Relaxed point defects in ZnGaLi2AlS5 (C2)

Each is one defect in a periodic cell, named by the atoms that it adds and removes. Nearby atoms may have rearranged, and its site needn't be the most stable one. Unless it was free, the lattice is the bulk crystal's, which may come from another functional.

P in place of one S atom (Al6Ga6Li12PS29Zn6, charge +1), relaxed in r2SCAN+rVV10:
60
Lattice="5.9043 8.2172 0.034 5.9043 -8.2172 0.034 -0.4064 0 -12.0826" pbc="T T T"
S 5.612 -7.003 -11.996
S 5.579 -1.223 -11.961
P 3.35 -3.862 -11.555
Zn 7.287 5.604 -11.59
Zn 7.336 -5.377 -11.38
Zn 7.385 0.129 -11.384
S 9.075 -1.355 -10.805
S 3.178 1.438 -10.824
Ga 5.011 -2.78 -10.28
Ga 4.973 2.701 -10.228
Ga 10.916 -0.207 -10.146
S 0.852 -1.477 -9.733
S 6.756 1.475 -9.676
S 6.653 -4.127 -9.624
Li 2.576 -0.013 -9.009
Li 8.614 2.721 -9.028
Li 8.452 -2.754 -8.947
S 4.38 -1.511 -8.499
S 4.378 4.021 -8.475
S 10.314 1.181 -8.445
Li 6.183 0.019 -7.85
Li 6.204 5.438 -7.799
Li 6.136 -5.485 -7.741
S 2.133 1.414 -7.125
S 8.096 4.104 -7.134
S 7.997 -1.376 -7.035
Al 3.878 2.766 -6.657
Al 3.879 -2.712 -6.646
Al 9.776 -0.051 -6.616
S 5.669 1.544 -6.038
S 5.69 6.995 -6.019
S 5.615 -3.961 -5.904
Al 1.548 0.045 -5.437
Al 7.48 2.732 -5.437
Al 7.454 -2.772 -5.342
S 3.296 -1.315 -4.973
S 9.175 1.331 -4.938
S 3.326 4.138 -4.947
Li 5.082 -5.581 -4.24
Li 5.174 0.021 -4.234
Li 5.247 5.438 -4.225
S 1.042 1.321 -3.608
S 7.104 3.991 -3.583
S 6.882 -1.556 -3.502
Li 2.935 -2.687 -3.053
Li 8.783 -0.15 -3.1
Li 2.898 2.747 -3.054
S 4.73 1.414 -2.371
S 10.637 -1.396 -2.328
Ga 0.544 -0.079 -1.89
Ga 6.479 2.671 -1.834
Ga 6.535 -2.681 -1.575
S 4.539 -3.874 -1.53
S 2.376 -1.217 -1.291
S 8.219 1.274 -1.277
S 8.252 -4.064 -1.139
Zn 4.116 0.163 -0.584
Zn 4.134 5.541 -0.581
Zn 9.962 2.241 -0.274
S 5.923 4.074 -0.013

P in place of one S atom (Al6Ga6Li12PS29Zn6, charge +3), loosely relaxed in r2SCAN+rVV10:
60
Lattice="5.9043 8.2172 0.034 5.9043 -8.2172 0.034 -0.4064 0 -12.0826" pbc="T T T"
S 5.653 -7.133 -11.951
P 3.005 -2.924 -12.023
S 5.716 -1.054 -12.031
Zn 7.255 -5.35 -11.382
Zn 7.509 0.246 -11.306
Zn 6.786 5.077 -11.143
S 3.05 1.408 -10.761
S 9.007 -1.408 -10.729
Ga 4.835 -2.416 -10.39
Ga 10.839 -0.295 -10.058
Ga 4.833 2.616 -10.087
S 6.127 -4.147 -9.821
S 0.833 -1.533 -9.679
S 6.773 1.595 -9.657
Li 8.12 -2.872 -8.951
Li 2.48 0.021 -8.886
Li 8.65 2.678 -8.802
S 4.376 -1.339 -8.481
S 4.213 4.043 -8.459
S 10.353 1.127 -8.395
Li 6.106 -5.442 -7.764
Li 6.252 0.106 -7.815
Li 6.104 5.394 -7.709
S 8.106 4.186 -7.114
S 8.003 -1.372 -7.043
S 2.07 1.463 -7.024
Al 3.922 -2.665 -6.674
Al 9.787 -0.088 -6.565
Al 3.854 2.787 -6.592
S 5.711 1.634 -6.038
S 5.648 -3.924 -5.936
S 5.701 6.974 -5.94
Al 1.583 -0.005 -5.392
Al 7.541 2.788 -5.423
Al 7.477 -2.743 -5.342
S 3.393 -1.267 -4.998
S 9.213 1.349 -4.917
S 3.318 4.158 -4.888
Li 5.312 -5.74 -4.448
Li 5.254 0.062 -4.298
Li 5.266 5.383 -4.209
S 7.191 4.061 -3.559
S 6.937 -1.492 -3.512
S 1.177 1.142 -3.426
Li 3.102 -2.712 -3.195
Li 8.881 -0.138 -3.068
Li 2.927 2.753 -3.04
S 4.797 1.46 -2.448
S 4.8 6.709 -2.286
Ga 6.542 2.694 -1.903
Ga 0.608 -0.266 -1.756
Ga 6.608 -2.588 -1.604
S 4.558 -3.864 -1.476
S 2.779 -1.277 -1.175
S 8.287 1.346 -1.234
S 8.192 -4.088 -1.146
Zn 4.344 -6.038 -0.78
Zn 4.318 0.403 -0.545
Zn 4.016 5.533 -0.525
S 5.65 3.873 -0.019

P in place of one S atom (Al6Ga6Li12PS29Zn6, charge +2, atomic moments summing to 0.6 μB), relaxed in r2SCAN+rVV10:
60
Lattice="5.9043 8.2172 0.034 5.9043 -8.2172 0.034 -0.4064 0 -12.0826" pbc="T T T"
S 5.598 -6.987 -11.975
S 5.595 -1.179 -11.969
P 3.402 -3.782 -11.628
Zn 7.145 5.604 -11.584
Zn 7.335 -5.36 -11.383
Zn 7.406 0.155 -11.362
S 9.063 -1.35 -10.775
S 3.153 1.444 -10.8
Ga 5.028 -2.67 -10.262
Ga 4.951 2.688 -10.179
Ga 10.899 -0.206 -10.117
S 0.847 -1.488 -9.711
S 6.753 1.481 -9.659
S 6.585 -4.122 -9.643
Li 2.54 0.016 -8.975
Li 8.409 -2.751 -8.927
Li 8.551 2.678 -8.848
S 4.357 -1.463 -8.482
S 4.341 4.027 -8.46
S 10.331 1.191 -8.428
Li 6.179 0.036 -7.821
Li 6.157 5.447 -7.763
Li 6.136 -5.465 -7.725
S 2.118 1.433 -7.091
S 8.07 4.155 -7.089
S 8 -1.349 -7.033
Al 3.879 -2.69 -6.63
Al 9.777 -0.036 -6.595
Al 3.87 2.776 -6.629
S 5.67 1.563 -6.025
S 5.684 7.01 -5.989
S 5.624 -3.932 -5.911
Al 1.55 0.047 -5.415
Al 7.471 2.754 -5.415
Al 7.463 -2.747 -5.348
S 3.307 -1.294 -4.956
S 9.18 1.365 -4.932
S 3.322 4.161 -4.933
Li 5.148 -5.608 -4.31
Li 5.179 0.037 -4.238
Li 5.237 5.443 -4.217
S 1.074 1.307 -3.56
S 7.088 4.002 -3.557
S 6.902 -1.515 -3.509
Li 2.909 -2.685 -3.084
Li 8.823 -0.133 -3.12
Li 2.907 2.766 -3.059
S 4.708 1.41 -2.371
S 10.645 -1.402 -2.299
Ga 0.546 -0.091 -1.86
Ga 6.447 2.672 -1.84
Ga 6.622 -2.612 -1.578
S 4.596 -3.848 -1.507
S 8.189 1.272 -1.285
S 2.404 -1.247 -1.24
S 8.269 -4.057 -1.138
Zn 4.121 0.198 -0.559
Zn 4.13 5.554 -0.549
Zn 9.966 2.22 -0.407
S 5.903 4.044 0.01

P in place of one S atom (Al12Ga12Li24PS59Zn12, charge -1), relaxed in r2SCAN+rVV10:
120
Lattice="11.8087 -5.4781 0.0681 -0.4064 -5.4781 -12.0826 11.8087 10.9562 0.0681" pbc="T T T"
S 5.49 -6.87 -12.045
S 11.399 -4.135 -12.012
S 5.498 -1.388 -12.047
Zn 7.295 -5.389 -11.45
Zn 7.292 0.097 -11.454
Zn 13.136 -8.175 -11.429
Zn 13.186 -2.654 -11.42
Zn 19.142 0.088 -11.392
Zn 13.206 2.867 -11.418
S 9.031 -6.773 -10.821
S 3.151 -4.039 -10.834
S 14.948 -4.031 -10.773
S 9.036 -1.304 -10.804
S 14.942 1.428 -10.777
S 20.842 -1.327 -10.715
Ga 10.871 5.456 -10.262
Ga 10.841 -5.568 -10.185
Ga 4.94 -2.818 -10.225
Ga 16.754 -2.798 -10.165
Ga 10.847 -0.063 -10.204
Ga 16.749 2.662 -10.166
S 6.68 -4.094 -9.679
S 6.657 1.371 -9.674
S 12.601 -6.806 -9.65
S 12.568 -1.363 -9.646
S 18.481 1.379 -9.624
S 12.541 4.076 -9.623
Li 8.472 -2.732 -8.964
Li 8.462 2.739 -8.965
Li 14.342 5.462 -8.962
Li 14.389 -5.463 -8.938
Li 14.368 0.007 -8.94
Li 20.3 2.737 -8.916
S 4.386 -1.472 -8.465
S 10.281 -4.207 -8.429
S 16.192 -1.464 -8.4
S 10.276 1.256 -8.432
S 16.187 4.008 -8.408
S 22.092 1.249 -8.346
Li 12.084 -8.211 -7.806
Li 6.19 -5.475 -7.813
Li 12.088 -2.735 -7.769
Li 6.182 0.006 -7.795
Li 12.077 2.734 -7.757
Li 18.001 0.016 -7.746
S 8.068 -6.81 -7.065
S 2.157 -4.077 -7.109
S 8.065 -1.326 -7.056
S 8.059 4.15 -7.059
S 13.978 -4.059 -7.041
S 13.972 1.41 -7.027
Al 9.81 -5.449 -6.601
Al 3.897 -2.716 -6.641
Al 15.714 -2.707 -6.567
Al 9.813 0.022 -6.595
Al 15.72 2.766 -6.578
Al 9.813 5.506 -6.604
S 11.603 -6.674 -5.993
S 5.697 -3.934 -6.012
S 11.61 -1.193 -5.965
S 5.701 1.553 -5.999
S 11.605 4.28 -5.958
S 17.515 1.552 -5.939
Al 13.394 -5.45 -5.352
Al 7.496 -2.722 -5.375
Al 7.495 2.774 -5.372
Al 13.403 0.03 -5.335
Al 19.313 2.769 -5.303
Al 13.402 5.498 -5.348
S 3.337 -1.329 -4.96
S 9.246 -4.066 -4.906
S 15.148 -1.326 -4.876
S 9.237 1.413 -4.913
S 15.151 4.147 -4.889
S 21.045 1.406 -4.839
Li 5.204 0.01 -4.2
Li 11.123 2.739 -4.165
Li 11.132 8.213 -4.194
Li 11.133 -2.732 -4.143
Li 17.028 0.012 -4.138
Li 17.032 5.48 -4.142
S 7.008 -1.477 -3.553
S 12.931 -4.231 -3.536
S 12.936 1.274 -3.51
S 7.022 4.011 -3.537
S 18.841 4.014 -3.471
S 12.932 6.735 -3.513
Li 2.934 -2.737 -3.053
Li 8.876 -5.488 -2.988
Li 14.717 -2.74 -2.962
Li 8.816 0.011 -3.008
Li 14.754 2.743 -2.976
Li 8.844 5.482 -3.001
S 10.613 -1.326 -2.299
S 4.726 1.38 -2.323
S 16.557 1.383 -2.263
S 10.641 4.112 -2.294
S 22.48 4.078 -2.259
S 16.533 6.845 -2.272
Ga 6.452 -2.818 -1.784
Ga 12.369 -0.087 -1.755
Ga 6.453 2.669 -1.781
Ga 12.34 -5.499 -1.687
Ga 18.287 2.67 -1.715
Ga 12.366 5.411 -1.745
S 8.247 -4.038 -1.185
S 2.368 -1.328 -1.233
S 8.263 1.441 -1.169
S 8.278 6.91 -1.168
S 14.184 -1.29 -1.126
S 14.171 4.166 -1.137
Zn 4.073 0.08 -0.554
Zn 10.073 -2.697 -0.521
Zn 15.913 0.098 -0.493
Zn 10.018 2.825 -0.521
Zn 15.917 5.568 -0.493
Zn 10.015 8.349 -0.529
P 11.807 -4.096 0.067
S 17.72 4.091 0.099
S 11.812 6.829 0.068

P in place of one S atom (Al12Ga12Li24PS59Zn12, atomic moments summing to 0.6 μB), relaxed in r2SCAN+rVV10:
120
Lattice="11.8087 -5.4781 0.0681 -0.4064 -5.4781 -12.0826 11.8087 10.9562 0.0681" pbc="T T T"
S 5.498 -6.877 -12.045
S 17.31 -1.402 -11.978
S 11.398 1.336 -12.013
Zn 7.271 -5.38 -11.458
Zn 7.288 0.086 -11.451
Zn 13.155 -8.062 -11.447
Zn 13.2 -2.64 -11.422
Zn 19.115 0.068 -11.37
Zn 13.191 2.838 -11.421
S 3.074 -4.045 -10.868
S 9.024 -6.76 -10.777
S 14.937 -4.049 -10.777
S 9.027 -1.319 -10.801
S 14.932 1.423 -10.774
S 20.821 -1.351 -10.718
Ga 10.836 -5.522 -10.182
Ga 4.897 -2.811 -10.245
Ga 16.744 -2.815 -10.156
Ga 10.837 -0.078 -10.196
Ga 16.737 2.653 -10.158
Ga 10.824 5.404 -10.219
S 6.619 -4.111 -9.689
S 6.648 1.356 -9.676
S 12.556 -6.83 -9.638
S 12.563 -1.372 -9.646
S 18.471 1.371 -9.616
S 12.546 4.086 -9.637
Li 8.43 -2.742 -8.968
Li 8.446 2.72 -8.951
Li 14.371 -5.47 -8.938
Li 14.363 -0.003 -8.937
Li 20.274 2.726 -8.887
Li 14.339 5.464 -8.95
S 4.362 -1.482 -8.479
S 10.266 -4.195 -8.427
S 16.186 -1.474 -8.403
S 22.075 1.238 -8.35
S 10.275 1.256 -8.435
S 16.179 4.005 -8.411
Li 12.067 -8.234 -7.775
Li 6.175 -5.482 -7.8
Li 12.086 -2.732 -7.764
Li 6.17 -0.007 -7.797
Li 12.075 2.733 -7.759
Li 17.992 0.005 -7.735
S 8.063 -6.804 -7.059
S 2.154 -4.077 -7.108
S 8.058 -1.332 -7.057
S 8.056 4.145 -7.056
S 13.972 -4.065 -7.043
S 13.971 1.411 -7.033
Al 9.808 -5.452 -6.595
Al 3.897 -2.725 -6.642
Al 15.714 -2.715 -6.57
Al 9.808 0.02 -6.601
Al 15.715 2.767 -6.573
Al 9.802 5.499 -6.589
S 11.605 -6.671 -5.989
S 5.701 -3.931 -6.008
S 11.606 -1.191 -5.964
S 5.697 1.543 -6.001
S 11.603 4.282 -5.964
S 17.513 1.556 -5.941
Al 13.406 -5.458 -5.357
Al 7.501 -2.723 -5.372
Al 7.493 2.759 -5.376
Al 13.405 0.028 -5.347
Al 19.31 2.768 -5.301
Al 13.4 5.498 -5.346
S 3.344 -1.336 -4.96
S 9.248 -4.069 -4.903
S 15.149 -1.326 -4.884
S 9.24 1.407 -4.915
S 15.151 4.151 -4.886
S 21.045 1.408 -4.832
Li 11.146 -2.752 -4.173
Li 5.221 -0.007 -4.205
Li 11.119 2.742 -4.175
Li 11.138 8.209 -4.191
Li 17.036 0.003 -4.149
Li 17.037 5.476 -4.146
S 12.941 -4.242 -3.528
S 7.036 -1.481 -3.534
S 12.935 1.281 -3.518
S 7.025 3.998 -3.539
S 18.842 4.011 -3.466
S 12.943 6.736 -3.508
Li 2.972 -2.763 -3.058
Li 8.872 -5.49 -2.994
Li 14.743 -2.754 -2.99
Li 8.843 0.004 -3.013
Li 14.758 2.746 -2.98
Li 8.843 5.473 -3.003
S 10.659 -1.355 -2.303
S 4.738 1.365 -2.329
S 16.554 1.375 -2.274
S 10.644 4.107 -2.298
S 16.593 6.834 -2.251
S 22.468 4.079 -2.244
Ga 6.498 -2.813 -1.769
Ga 12.382 -0.048 -1.76
Ga 6.463 2.657 -1.79
Ga 12.375 -5.555 -1.73
Ga 18.282 2.662 -1.718
Ga 12.368 5.404 -1.75
S 2.386 -1.351 -1.23
S 14.188 -1.287 -1.164
S 8.273 1.425 -1.172
S 8.269 6.898 -1.169
S 8.326 -4.043 -1.143
S 14.18 4.168 -1.143
Zn 4.091 0.068 -0.573
Zn 10.046 -2.579 -0.495
Zn 15.933 0.106 -0.496
Zn 10.011 2.833 -0.525
Zn 15.922 5.562 -0.485
Zn 10.011 8.312 -0.527
S 5.895 4.077 0.03
P 11.809 -4.152 0.069
S 11.81 1.351 0.068
